Relaxed structures from a DFT study of interstitial O near the interface of amorphous SiO2 on amorphous InGaZnO4

They can include metastable forms and reference structures, such as a clean host or a free molecule. Learned potentials proposed many of the starting structures, and made any amorphous part.

A periodic cell (Ga20In20O150Si35Zn20), relaxed in r2SCAN:
245
Lattice="11 0 0 0 11 0 0 0 26.3236" pbc="T T T"
O 6.694 1.77 0.176
Si 9.116 9.931 0.18
O 1.422 7.486 0.366
In 4.83 5.794 0.521
Zn 8.691 2.026 0.567
Ga 6.096 0.109 0.678
O 9.742 0.385 0.679
Zn 0.076 6.028 0.882
O 1.907 10.234 0.852
O 6.198 7.415 1.009
O 2.028 2.253 1.135
O 9.12 5.86 1.249
O 9.481 8.815 1.254
In 0.682 0.707 1.676
In 8.044 7.426 1.942
Ga 1.185 8.572 1.934
O 8.844 3.093 2.162
O 0.774 4.694 2.256
Zn 2.49 3.771 2.387
O 4.147 5.263 2.448
O 6.057 10.744 2.439
O 2.818 8.435 2.82
Zn 4.639 9.375 2.793
Ga 10.422 3.57 2.907
O 0.101 7.363 2.968
O 5.909 2.814 3.052
O 0.614 10.096 3.125
O 0.226 1.941 3.278
O 3.552 10.924 3.359
Zn 7.716 2.404 3.529
Ga 5.428 4.493 3.641
Zn 3.677 6.91 3.688
O 8.019 8.498 3.716
O 3.226 2.798 3.788
O 6.912 5.626 3.858
Zn 7.339 10.276 3.885
In 4.926 1.262 4.022
Zn 0.689 5.814 4.056
Ga 2.216 10.004 4.123
O 8.501 0.782 4.279
O 5.103 8.14 4.303
O 10.213 4.441 4.556
In 9.948 8.14 4.571
In 10.567 0.597 4.761
O 2.427 6.044 4.854
Zn 6.785 7.367 4.976
Ga 2.516 2.197 5.318
O 6.088 10.895 5.272
O 1.674 0.559 5.417
O 4.785 4.608 5.401
In 8.244 4.904 5.397
O 7.209 3.071 5.529
O 2.599 9.042 5.635
O 10.484 9.75 5.688
O 8.631 6.913 5.779
O 4.231 1.866 6.021
O 0.198 6.952 5.952
Zn 4.978 9.309 5.958
Ga 3.169 4.974 6.251
In 7.855 1.19 6.392
O 10.051 1.827 6.377
O 1.806 3.569 6.395
Zn 10.789 3.623 6.406
Ga 1.881 7.533 6.426
Ga 5.575 3.468 6.694
O 6.219 7.937 6.953
O 9.382 4.751 7.272
In 2.004 10.451 7.27
O 3.038 6.427 7.361
Ga 9.984 6.596 7.377
O 8.178 10.474 7.497
O 6.119 1.814 7.64
O 6.586 4.891 7.575
Zn 10.046 9.735 7.574
O 4.215 10.121 7.591
Ga 4.485 0.944 7.726
O 3.984 3.919 7.876
Ga 7.519 8.809 7.918
O 1.501 8.57 8.084
O 2.7 1.254 8.233
O 9.21 8.056 8.238
Zn 5.628 6.578 8.318
Zn 10.308 1.601 8.409
Ga 2.334 3.048 8.41
O 0.282 10.934 8.435
O 8.458 2.223 8.486
Ga 7.928 4.035 8.591
O 0.366 6.092 8.648
O 0.492 3.205 8.79
In 2.251 6.96 9.325
Ga 6.794 1.504 9.426
O 4.327 7.628 9.445
Ga 10.736 4.687 9.629
O 6.852 9.098 9.628
O 5.007 0.709 9.703
Zn 4.792 4.107 9.812
In 4.761 9.597 9.768
O 6.586 3.338 9.913
O 8.911 4.923 9.905
Zn 0.865 9.662 9.973
O 3.086 3.06 10.206
O 6.27 6.124 10.381
O 3.441 5.574 10.537
O 2.804 10.126 10.699
O 7.637 0.743 10.868
In 3.081 1.142 10.916
In 8.344 9.718 10.921
O 10.292 10.408 10.864
O 1.34 8.016 11.008
Ga 7.909 5.872 11.191
O 0.488 5.021 11.295
Ga 4.755 6.743 11.256
O 9.758 2.574 11.434
Zn 2.31 4.286 11.487
O 8.972 7.298 11.668
In 7.736 2.692 11.816
Ga 10.564 0.961 11.858
O 1.261 1.661 11.956
O 4.771 8.538 11.959
O 5.698 2.55 12.308
In 0.126 6.947 12.326
Zn 10.554 3.91 12.628
O 7.623 4.679 12.576
In 2.691 8.973 12.654
O 7.606 9.52 12.855
O 3.585 1.121 12.99
O 4.568 5.749 13.012
O 2.197 6.917 13.302
O 9.921 0.104 13.43
O 2.448 4.212 13.421
Si 5.088 1.548 13.465
Zn 8.527 7.915 13.531
Ga 5.769 9.215 13.459
O 5.926 0.161 13.594
O 10.374 5.553 13.744
O 10.419 8.442 13.683
O 1.382 10.21 13.692
Zn 7.902 0.236 13.829
In 5.933 4.232 13.848
Si 3.113 5.674 13.823
In 1.917 2.075 13.98
O 8.212 2.15 14.03
O 10.859 2.725 14.123
Si 10.86 9.935 14.122
O 6.614 7.715 14.284
O 4.085 9.239 14.424
O 5.049 2.535 14.716
Si 9.476 2.606 14.973
Si 9.794 5.515 15.255
O 3.403 5.742 15.412
O 8.65 6.694 15.36
O 9.114 4.082 15.545
O 6.375 5.291 15.487
Si 6.991 6.737 15.534
O 10.474 10.096 15.706
O 2.026 2.041 15.976
Si 4.072 9.704 15.993
O 9.759 1.623 16.223
O 5.449 10.528 16.202
O 7.965 10.808 16.316
O 10.943 5.767 16.355
O 2.805 10.587 16.42
Si 9.566 0.071 16.615
O 4.418 3.776 16.849
Si 3.611 5.146 16.908
O 6.622 7.453 16.928
O 4.16 8.453 16.997
Si 6.574 0.205 17.114
Si 2.497 1.035 17.117
O 6.346 1.801 17.205
O 2.147 4.893 17.559
Si 5.025 2.602 17.746
Si 0.642 5.436 17.764
Si 5.237 7.529 17.767
O 3.84 1.507 17.924
O 4.465 6.122 17.886
O 9.915 10.828 18.16
O 1.354 0.841 18.256
O 10.787 4.377 18.645
O 0.707 6.824 18.589
O 6.603 10.594 18.612
Si 0.009 0.589 19.095
O 5.519 3.307 19.123
O 5.745 8.147 19.179
O 10.306 1.968 19.565
O 2.734 8.138 19.654
Si 5.953 9.659 19.753
Si 10.629 3.483 19.978
Si 1.442 7.204 19.96
O 4.445 10.126 20.168
O 0.295 10.698 20.398
Si 5.037 3.949 20.507
O 3.458 3.688 20.651
O 5.256 5.551 20.684
O 1.931 5.895 20.772
Si 3.497 8.986 20.815
O 0.959 3.469 20.889
O 9.446 4.073 20.943
O 0.434 8.09 20.865
O 6.841 9.688 21.092
Si 2.187 4.397 21.329
Si 0.757 9.574 21.446
O 5.86 3.213 21.67
O 4.392 7.936 21.66
O 2.355 9.687 21.721
Si 5.246 6.598 21.919
O 6.801 6.933 22.222
Si 9.184 3.871 22.523
O 6.278 0.771 22.605
Si 6.86 10.254 22.623
Si 6.566 2.334 22.791
O 8.155 2.655 22.78
O 10.97 9.743 22.831
O 2.437 4.484 22.932
O 8.43 10.386 23.015
O 9.132 7.837 23.101
O 8.533 5.209 23.237
O 10.575 3.616 23.304
O 4.614 5.924 23.256
Si 7.961 6.751 23.305
Si 9.567 9.359 23.497
O 6.072 9.337 23.675
Si 3.202 5.486 23.959
O 5.939 2.821 24.2
O 2.212 6.778 24.17
Si 10.881 3.801 24.892
O 7.426 6.804 24.855
O 2.517 9.27 24.907
O 9.763 9.513 25.087
O 2.608 0.882 25.247
O 1.341 3.137 25.188
O 3.532 4.904 25.422
O 10.725 5.334 25.384
Si 2.485 7.737 25.437
In 5.984 8.448 25.481
O 9.488 3.193 25.599
Si 5.746 2.924 25.78
In 8.427 5.107 25.81
Si 2.575 2.355 25.937
O 4.041 7.537 25.939
Si 2.944 10.452 25.918
O 4.202 2.627 26.187
O 6.36 4.361 26.29
O 7.458 10.02 26.302
O 4.56 10.322 26.3

A periodic cell (Ga40In40O301Si70Zn40, charge +2), relaxed in HSE06:
491
Lattice="11 11 0 -11 11 0 0 0 26.3236" pbc="T T T"
Si 9.319 10.078 0.022
O -4.124 15.567 0.015
O 7.633 9.989 0.141
Si -1.694 10.08 0.094
O -3.382 9.965 0.19
O 9.772 11.58 0.152
O -1.255 11.558 0.369
O -4.282 12.913 0.427
O 6.741 12.898 0.382
Zn 8.829 13.128 0.506
O 1.554 18.519 0.519
O 1.555 7.555 0.56
Zn -2.143 13.169 0.595
O -6.364 14.778 0.553
O 4.649 14.759 0.554
Zn 0.436 16.811 0.571
O 2.125 2.535 0.686
Zn 0.462 5.899 0.701
Ga -4.715 11.174 0.731
Ga 6.281 11.157 0.711
O 2.171 13.536 0.731
O -8.795 10.514 0.804
O 2.213 10.507 0.83
In -5.625 5.793 0.921
O -1.462 17.098 0.939
In 5.427 5.824 0.96
O -1.445 6.061 1.036
O -4.293 7.393 1.062
O 6.704 7.462 1.089
O -1.009 9.058 1.176
O -0.997 20.123 1.161
In -2.369 7.623 1.92
In -2.334 18.635 1.88
Ga 0.922 19.718 1.94
Zn 2.996 3.899 1.99
Ga 0.92 8.74 1.98
Zn 2.95 14.91 2.017
O -1.942 3.224 2.064
O 1.05 4.745 2.203
In -9.082 12.027 2.204
In 1.923 12.037 2.213
O -1.958 14.235 2.184
O 1.027 15.757 2.193
O -4.969 10.769 2.477
O 6.034 10.786 2.463
O 4.314 5.42 2.682
O 4.303 16.41 2.672
Ga -0.328 3.613 2.837
Zn -6.405 9.397 2.781
Zn 4.597 9.409 2.774
O -8.307 8.475 2.858
O 2.696 8.489 2.88
Ga -0.323 14.619 2.875
O -0.061 7.486 3.104
O -10.253 10.271 3.1
O 0.746 10.284 3.124
O -0.078 18.497 3.079
O -5.029 13.84 3.191
O 5.992 13.851 3.165
O 0.395 1.996 3.253
O 0.434 13.017 3.309
O -7.498 10.948 3.373
O 3.512 10.96 3.383
O -7.911 13.538 3.425
Zn 7.859 13.506 3.39
Zn -3.158 13.514 3.478
O 3.118 13.553 3.454
O 8.156 8.573 3.646
O -2.855 8.566 3.675
Zn 3.643 7.006 3.773
Zn 7.404 10.319 3.846
Ga -5.461 15.51 3.814
Ga 5.541 15.513 3.804
Zn 3.638 17.995 3.764
O -3.995 5.615 3.916
Zn -3.601 10.318 3.872
O -4 16.613 3.92
Zn 0.766 16.922 3.921
Zn 0.76 5.904 3.966
In -5.967 12.204 4.031
In 5.04 12.228 4.029
Ga -8.788 9.877 4.178
Ga 2.224 9.894 4.199
O -2.46 11.857 4.247
O 8.542 11.874 4.196
O -5.878 8.202 4.277
O 5.129 8.22 4.277
O -0.685 4.509 4.469
O -0.659 15.535 4.504
In -0.381 0.638 4.639
In -0.376 11.64 4.658
Zn 6.828 7.405 4.847
In -1.071 8.178 4.807
In -1.074 19.182 4.792
O 2.404 6.139 4.946
Zn -4.179 7.393 4.878
O 2.392 17.141 4.939
Ga -8.452 13.213 5.175
Ga 2.553 13.212 5.189
O -4.859 10.883 5.272
O 6.163 10.903 5.26
In -2.619 4.939 5.393
O -9.285 11.573 5.385
O 1.729 11.568 5.404
In -2.605 15.957 5.386
O -6.258 15.582 5.467
O 4.745 15.591 5.459
O -3.716 14.179 5.587
O 7.262 14.171 5.584
O -8.389 9.025 5.719
O 2.62 9.023 5.73
O -0.439 9.852 5.717
O -0.448 20.858 5.704
O -2.424 6.951 5.828
O -2.434 17.971 5.82
O -6.76 12.888 5.899
O 4.253 12.896 5.911
Zn -5.959 9.312 5.989
Zn 5.054 9.325 5.99
O 0.18 7.007 6.102
O 0.171 18.029 6.106
O 1.843 3.572 6.233
O -0.916 1.869 6.293
Zn -0.144 3.657 6.333
Ga 3.131 4.981 6.302
In 7.91 12.27 6.344
O -0.899 12.877 6.311
O 1.855 14.57 6.258
Zn -0.137 14.672 6.347
Ga 3.132 15.988 6.292
In -3.069 12.279 6.373
Ga 1.878 7.538 6.535
Ga 1.873 18.541 6.533
Ga 5.624 14.528 6.748
Ga -5.368 14.536 6.752
O -4.774 7.954 6.96
O 6.221 7.961 6.966
O -1.555 4.789 7.279
In -9.017 10.496 7.257
In 1.993 10.493 7.272
O -1.562 15.806 7.288
O -2.822 10.518 7.428
O 8.17 10.519 7.416
O 2.979 6.386 7.458
Ga -0.989 6.623 7.52
O 2.978 17.389 7.45
Ga -0.987 17.636 7.526
Zn -0.958 9.838 7.599
O -6.766 10.158 7.568
O 4.241 10.162 7.572
Ga -6.509 11.978 7.645
O -4.886 12.85 7.603
O 6.119 12.844 7.612
Zn -0.968 20.844 7.585
O -4.414 4.913 7.676
Ga 4.494 11.982 7.662
O -4.421 15.918 7.683
Ga -3.474 8.86 7.88
Ga 7.522 8.864 7.882
O -7.031 14.895 7.902
O 3.981 14.901 7.906
O -1.784 8.133 8.245
O 1.57 8.626 8.192
O -8.271 12.27 8.159
O 2.732 12.274 8.169
O 1.579 19.63 8.193
Zn -0.654 1.662 8.334
Zn -0.646 12.668 8.349
O -1.786 19.142 8.252
Zn -5.293 6.628 8.399
Zn 5.701 6.64 8.398
O -10.699 10.991 8.446
O -2.529 13.24 8.442
O 8.473 13.23 8.441
Ga 2.382 3.019 8.479
O 0.307 10.994 8.455
Ga 2.385 14.028 8.471
Ga -3.047 4.027 8.606
Ga -3.044 15.042 8.607
O 0.551 3.257 8.738
O 0.551 14.267 8.739
O 0.357 6.163 8.794
O 0.361 17.17 8.794
In 2.29 6.972 9.41
Ga -4.218 12.504 9.404
Ga 6.796 12.489 9.404
In 2.296 17.971 9.409
O -6.642 7.638 9.501
O 4.35 7.644 9.506
O -4.158 9.139 9.582
O 6.845 9.142 9.587
Ga -0.221 4.677 9.666
In -6.257 9.622 9.704
In 4.747 9.625 9.717
O -5.987 11.721 9.673
O 5.016 11.721 9.684
Ga -0.218 15.686 9.67
Zn -6.185 15.095 9.829
Zn 4.818 15.086 9.831
O -2.053 4.878 9.926
O -4.391 14.319 9.931
O 6.613 14.308 9.934
O -2.052 15.888 9.934
Zn 0.915 9.643 9.997
Zn 0.918 20.638 9.99
O -7.886 14.011 10.261
O 3.112 14.015 10.26
O -4.691 6.141 10.435
O -4.692 17.152 10.432
O 3.499 5.558 10.573
O 3.501 16.558 10.575
O -8.141 10.121 10.747
O 2.853 10.125 10.749
O -3.347 11.74 10.826
O 7.663 11.725 10.831
In -2.664 9.722 10.874
In 8.347 9.693 10.886
O -0.7 10.35 10.857
O 10.307 10.34 10.861
In -7.835 12.115 11.019
In 3.157 12.12 11.022
O 1.39 7.99 11.101
O 1.395 18.99 11.103
Ga -3.058 5.825 11.222
Ga -3.06 16.843 11.222
O 0.533 4.958 11.332
Ga -6.209 6.731 11.317
Ga 4.789 6.736 11.315
O 0.542 15.967 11.33
O -1.22 13.497 11.444
O -1.224 2.49 11.457
Zn 2.37 4.282 11.528
Zn 2.376 15.284 11.535
O -1.994 7.239 11.681
O -2.003 18.269 11.674
In -3.247 13.665 11.808
In 7.747 13.652 11.809
Ga -0.403 0.881 11.861
Ga -0.402 11.889 11.864
O 1.294 1.574 12.001
O 1.293 12.578 12.009
O -6.244 8.477 12.065
O 4.752 8.485 12.065
In 0.133 6.892 12.35
O -5.259 13.496 12.365
O 5.739 13.494 12.369
In 0.14 17.898 12.357
Zn -0.425 3.82 12.628
O -3.383 4.621 12.581
Zn -0.417 14.825 12.622
O -3.391 15.635 12.576
In -8.293 8.898 12.728
In 2.701 8.904 12.727
O -3.429 9.479 12.78
O 7.575 9.484 12.796
O 4.585 5.705 13.074
O -7.368 12.135 13.084
O 3.625 12.135 13.087
O 4.584 16.706 13.08
O 2.203 6.847 13.389
O -1.058 11.025 13.425
O 9.95 11.031 13.435
O 2.205 17.85 13.396
O 2.477 4.162 13.461
Zn -2.48 7.909 13.508
Ga -5.228 9.186 13.521
Ga 5.765 9.193 13.524
O 2.476 15.165 13.468
Zn -2.479 18.907 13.522
Si -5.855 12.536 13.555
Si 5.137 12.537 13.559
O -0.736 5.475 13.674
O -0.591 8.364 13.709
O -5.053 11.123 13.678
O 5.944 11.127 13.682
Zn -3.076 11.194 13.726
Zn 7.924 11.197 13.728
O -0.752 16.483 13.651
O -0.588 19.372 13.716
O -9.611 10.11 13.765
O 1.38 10.105 13.766
Si 3.138 5.615 13.886
In -5.014 15.225 13.896
In 5.974 15.224 13.893
Si 3.137 16.617 13.903
In 1.929 2.057 13.993
O -2.753 13.085 14
In 1.926 13.062 14.011
O 8.25 13.085 14.027
O -0.119 2.676 14.17
Si -0.153 9.854 14.155
O -0.123 13.676 14.158
Si -0.142 20.86 14.158
O -4.284 7.783 14.425
O 6.693 7.781 14.413
O -6.884 9.195 14.521
O 4.1 9.204 14.52
O -5.846 13.54 14.793
O 5.144 13.542 14.795
Si -1.511 2.529 14.989
Si -1.519 13.53 14.975
Si -1.228 5.43 15.204
Si -1.231 16.43 15.19
O -2.325 17.623 15.425
O -4.616 5.314 15.516
O 3.429 5.634 15.482
O -2.306 6.623 15.463
O -1.906 15.006 15.535
O -4.654 16.33 15.525
O 3.442 16.633 15.492
O -1.878 4.002 15.578
Si -3.953 6.732 15.632
Si -3.965 17.738 15.622
O -0.63 10.001 15.714
O -0.604 21.018 15.727
O -8.887 12.987 15.971
O 2.11 12.982 15.986
Si -6.91 9.672 16.078
Si 4.074 9.677 16.079
O 0.054 16.649 16.128
O -1.26 1.54 16.247
O 0.06 5.646 16.157
O -1.27 12.526 16.214
O -5.613 10.608 16.296
O 5.391 10.589 16.291
O -8.237 10.481 16.496
O 2.76 10.488 16.519
O -3.096 10.758 16.497
O 7.912 10.762 16.478
Si -1.488 10.99 16.653
Si 9.515 10.993 16.651
Si 3.655 5.119 16.994
O 6.695 7.414 17.05
Si 3.609 16.114 17.018
O -4.311 7.384 17.065
O 4.247 8.445 17.099
O -6.736 8.452 17.105
Si -8.504 11.962 17.111
Si 2.482 11.971 17.146
O -6.584 14.724 17.07
O 4.406 14.733 17.086
Si 6.524 11.179 17.244
Si -4.477 11.177 17.264
O -4.672 12.776 17.448
O 6.331 12.777 17.416
Si 0.664 5.545 17.613
O 2.113 15.959 17.637
Si 0.589 16.493 17.624
O 2.158 4.972 17.654
Si -5.706 7.484 17.877
Si 5.302 7.499 17.863
Si -6.04 13.501 17.937
Si 4.967 13.507 17.937
O 4.51 6.102 17.953
O -7.209 12.393 17.997
O 3.803 12.394 18.006
O 4.479 17.102 17.971
O -1.057 10.738 18.18
O 9.922 10.755 18.197
O -9.697 11.881 18.212
O 1.301 11.883 18.246
O 0.591 7.019 18.275
O 0.548 17.985 18.265
O -0.386 15.528 18.489
O -0.285 4.568 18.566
O -4.539 10.519 18.74
O 6.494 10.524 18.724
Si -0.021 0.626 19.037
Si -0.065 11.683 19.044
O -0.801 2.046 19.333
O -5.245 8.057 19.334
O 5.747 8.067 19.325
O -0.891 13.049 19.279
O -5.744 14.06 19.443
O 5.349 14.053 19.428
O 2.636 8.106 19.624
O 2.578 19.102 19.583
Si -0.802 3.571 19.652
Si 1.19 7.414 19.702
Si 1.137 18.371 19.698
Si -0.641 14.558 19.752
Si -5.133 9.584 19.901
Si 5.894 9.592 19.884
O -6.662 9.929 20.337
O 4.377 9.969 20.335
O 3.122 15.037 20.45
O 1.381 5.98 20.478
O 0.206 8.359 20.545
O -10.686 11.018 20.48
O 0.251 10.999 20.467
O 0.149 19.393 20.471
O 2.957 3.743 20.564
O -2.044 4.028 20.576
O 1.325 17.033 20.565
O 0.661 14.515 20.699
Si -6.398 14.753 20.709
Si 4.688 14.809 20.668
O -1.886 15.069 20.676
Si -7.674 8.786 20.847
O 4.945 5.329 20.855
Si 3.356 8.857 20.878
O 5.327 16.284 20.902
O 0.41 3.687 20.976
Si 1.765 15.589 21.101
Si 1.858 4.678 21.204
O -4.276 9.771 21.249
O 6.761 9.761 21.227
Si 0.616 20.68 21.337
Si 0.623 9.723 21.351
O -6.957 7.601 21.703
O -8.819 9.528 21.719
O 2.2 9.616 21.702
O 4.041 7.69 21.785
O 0.037 2.791 22
O 4.925 13.936 22.015
Si -2.405 4.004 22.141
Si -5.985 6.369 22.062
Si 4.973 6.404 22.061
O -6.047 13.978 22.068
O 6.494 6.835 22.275
Si -2.169 14.93 22.26
O -4.524 6.946 22.403
O -3.467 14.011 22.516
O 7.494 13.961 22.528
O -0.139 9.783 22.75
O 1.917 15.751 22.692
O -0.186 20.784 22.711
O 1.907 4.863 22.768
O -2.079 8.028 22.813
Si -4.216 10.349 22.772
Si 6.766 10.305 22.762
O -2.138 19.006 22.769
O -0.822 3.503 22.866
O -2.459 5.417 22.858
O -4.912 11.805 22.913
O 6.061 11.762 22.892
Si 6.029 13.349 23.01
Si -4.874 13.404 23.025
O -0.848 14.388 23.005
O -2.443 16.381 22.977
O -2.632 10.6 23.055
O 8.339 10.575 23.094
Si -3.166 17.831 23.149
Si -3.148 6.902 23.185
O 4.375 16.551 23.329
O 4.387 5.613 23.379
Si -1.554 9.464 23.407
Si -1.584 20.409 23.381
O -4.82 9.304 23.823
O 6.118 9.26 23.776
Si 2.912 16.085 23.9
Si 2.965 5.129 23.985
O -5.201 13.889 24.534
O 5.76 13.852 24.514
Si -0.441 14.459 24.576
O 0.774 2.427 24.722
Si -0.365 3.53 24.683
O 2.382 17.382 24.726
O -3.476 17.877 24.745
O 2.988 3.716 24.764
O 2.385 6.378 24.821
O -3.381 6.866 24.783
O 0.728 13.381 24.844
O 2.956 14.73 24.793
O -1.342 9.382 24.993
O -1.345 20.294 24.963
O -8.157 9.114 25.072
O 2.835 9.123 25.091
O -8.005 11.952 25.065
O 2.991 11.97 25.096
O -0.111 15.955 25.146
O -1.86 3.234 25.173
O -0.086 5.014 25.179
O -1.874 14.207 25.331
Si 2.286 2.385 25.415
Si 2.239 13.401 25.439
In 6.209 8.45 25.62
In -4.811 8.467 25.648
In -2.313 16.293 25.62
In -2.328 5.314 25.736
Si 2.756 18.61 25.716
Si 2.772 7.642 25.774
Si -7.804 10.511 25.863
Si 3.189 10.532 25.874
Si -5.046 14.23 26.111
Si 5.936 14.204 26.087
O -6.69 7.311 26.204
O 4.315 7.33 26.249
O -4.131 4.536 26.286
O -6.194 10.344 26.269
O 4.805 10.35 26.255
